Relaxed structures from a DFT study of a free-standing (011) film of 8 cation layers cut from monoclinic (P21/c) Hf0.5Zr0.5O2; Hf and Zr in alternate planes, with 2 H2O taken up on each face per 38 Å² cell

They can include metastable forms, forms that only their symmetry keeps from distorting, and reference structures, such as a clean host or a free molecule. Many lattices were held, and may come from another functional. Learned potentials proposed many of the starting structures, and made any amorphous part.

A film (8 H, 8 Hf, 36 O and 8 Zr atoms), relaxed in r2SCAN+rVV10:
60
Lattice="5.1073 0 0 0.8419 7.3607 0 0 0 31.7" pbc="T T F"
H 1.446 0.392 7.049
H 2.314 3.379 6.993
O 2.571 4.122 7.548
O 1.267 1.135 7.631
H 4.047 0.174 8.286
H 5.191 2.876 8.453
O 3.496 0.077 9.067
O 0.57 2.945 9.285
Zr 2.23 4.468 9.451
O 1.614 6.423 9.535
Hf 1.716 1.004 9.599
O 2.912 2.589 10.229
O 3.991 4.92 10.281
Zr 5.136 6.52 10.895
O 0.21 1.137 11.152
Hf 4.624 3.123 11.255
O 2.546 0.121 11.432
O 1.097 4.578 11.364
O 3.472 3.709 12.794
Zr 1.388 0.676 13.022
O 5.758 6.551 12.954
O 0.692 2.717 13.126
Hf 1.758 4.662 13.381
O 2.961 6.218 13.934
O 3.106 1.228 13.999
Zr 4.253 2.804 14.622
O 5.309 4.771 14.858
Hf 4.677 6.799 14.901
O 0.293 0.912 15.024
O 2.5 3.749 15.17
O 2.664 0.005 16.464
O 4.896 2.846 16.661
Zr 1.357 4.328 16.762
O 5.828 6.38 16.799
Hf 0.932 0.965 17.042
O 2.108 2.511 17.651
O 3.089 4.88 17.724
Zr 4.269 6.466 18.279
O 4.494 1.076 18.53
Hf 3.802 3.09 18.647
O 5.379 4.562 18.734
O 1.693 0.051 18.839
O 2.625 3.631 20.213
O 4.934 6.543 20.312
Zr 0.57 0.652 20.405
O 4.976 2.65 20.512
Hf 0.896 4.606 20.766
O 2.065 6.179 21.347
O 2.291 1.158 21.44
Zr 3.477 2.776 22.087
O 4.431 4.727 22.125
Hf 3.803 6.66 22.19
O 4.609 0.782 22.415
O 1.659 3.688 22.573
H 5.117 0.828 23.236
H 1.132 3.684 23.376
O 3.903 2.682 24.062
O 3.384 6.911 24.088
H 3.738 3.434 24.638
H 2.782 0.242 24.707

A film (8 H, 8 Hf, 36 O and 8 Zr atoms), relaxed in r2SCAN+rVV10:
60
Lattice="5.1073 0 0 0.8419 7.3607 0 0 0 32" pbc="T T F"
H 2.417 5.002 6.997
O 2.705 4.658 7.841
O 0.436 0.978 8.038
H 5.286 1.913 7.979
H 4.7 0.519 8.325
H 3.862 6.572 8.614
O 3.288 0.007 9.101
O 0.702 2.949 9.655
Zr 2.158 4.415 9.73
O 1.537 6.44 9.86
Hf 1.651 1.058 9.962
O 3.067 2.532 10.302
O 3.91 4.955 10.632
Zr 5.096 6.511 11.195
O 0.156 1.109 11.447
Hf 4.654 3.132 11.458
O 2.545 0.252 11.697
O 1.084 4.615 11.663
O 3.435 3.63 13.037
O 5.732 6.55 13.237
Zr 1.357 0.67 13.322
O 0.688 2.702 13.389
Hf 1.758 4.64 13.652
O 2.973 6.197 14.145
O 3.059 1.208 14.332
Zr 4.233 2.786 14.87
O 5.299 4.746 15.121
Hf 4.656 6.772 15.18
O 0.272 0.882 15.294
O 2.51 3.765 15.446
O 3.459 7.291 16.736
O 4.877 2.816 16.926
Zr 1.334 4.292 17.03
O 5.8 6.345 17.074
Hf 0.907 0.931 17.316
O 2.097 2.47 17.896
O 3.049 4.843 18.027
Zr 4.241 6.423 18.553
O 4.47 1.036 18.796
Hf 3.778 3.049 18.918
O 5.353 4.518 19.007
O 1.677 0.033 19.116
O 2.59 3.564 20.485
O 4.909 6.502 20.586
Zr 0.544 0.606 20.68
O 4.948 2.601 20.786
Hf 0.87 4.557 21.038
O 2.045 6.128 21.609
O 2.254 1.108 21.734
Zr 3.448 2.724 22.361
O 4.404 4.676 22.391
Hf 3.778 6.608 22.465
O 4.58 0.731 22.691
O 1.636 3.649 22.848
H 5.082 0.785 23.515
H 1.108 3.643 23.651
O 3.874 2.636 24.336
O 3.371 6.829 24.368
H 3.71 3.39 24.909
H 2.759 0.15 25.003

A film (8 H, 8 Hf, 36 O and 8 Zr atoms), relaxed in r2SCAN+rVV10:
60
Lattice="5.1073 0 0 0.8419 7.3607 0 0 0 31.8" pbc="T T F"
H 2.304 3.397 6.986
H 1.43 0.393 7.053
O 2.558 4.137 7.546
O 1.252 1.138 7.633
H 4.036 0.178 8.289
H 5.18 2.879 8.455
O 3.483 0.078 9.069
O 0.559 2.951 9.286
Zr 2.219 4.473 9.451
O 1.603 6.429 9.54
Hf 1.705 1.01 9.601
O 2.904 2.595 10.222
O 3.977 4.927 10.288
Zr 5.125 6.525 10.898
O 0.2 1.142 11.154
Hf 4.612 3.127 11.257
O 2.538 0.133 11.435
O 1.085 4.581 11.367
O 3.456 3.703 12.796
Zr 1.377 0.679 13.024
O 5.747 6.555 12.956
O 0.68 2.719 13.131
Hf 1.746 4.666 13.384
O 2.955 6.22 13.926
O 3.088 1.231 14.015
Zr 4.241 2.804 14.626
O 5.298 4.773 14.861
Hf 4.664 6.799 14.907
O 0.28 0.91 15.03
O 2.495 3.763 15.175
O 3.486 7.348 16.47
O 4.884 2.845 16.665
Zr 1.345 4.324 16.765
O 5.815 6.377 16.81
Hf 0.919 0.964 17.048
O 2.104 2.506 17.636
O 3.063 4.879 17.754
Zr 4.256 6.459 18.286
O 4.486 1.072 18.536
Hf 3.784 3.082 18.661
O 5.361 4.548 18.741
O 1.696 0.075 18.855
O 2.593 3.591 20.219
O 4.926 6.536 20.317
Zr 0.558 0.647 20.415
O 4.952 2.636 20.531
Hf 0.884 4.59 20.768
O 2.068 6.164 21.326
O 2.264 1.153 21.51
Zr 3.471 2.78 22.134
O 4.413 4.719 22.128
Hf 3.79 6.65 22.198
O 4.599 0.752 22.436
O 1.624 3.668 22.567
H 5.16 0.769 23.221
H 1.198 3.773 23.421
O 3.82 2.771 24.11
O 3.338 6.814 24.11
H 3.576 2.051 24.7
H 3.308 6.166 24.814
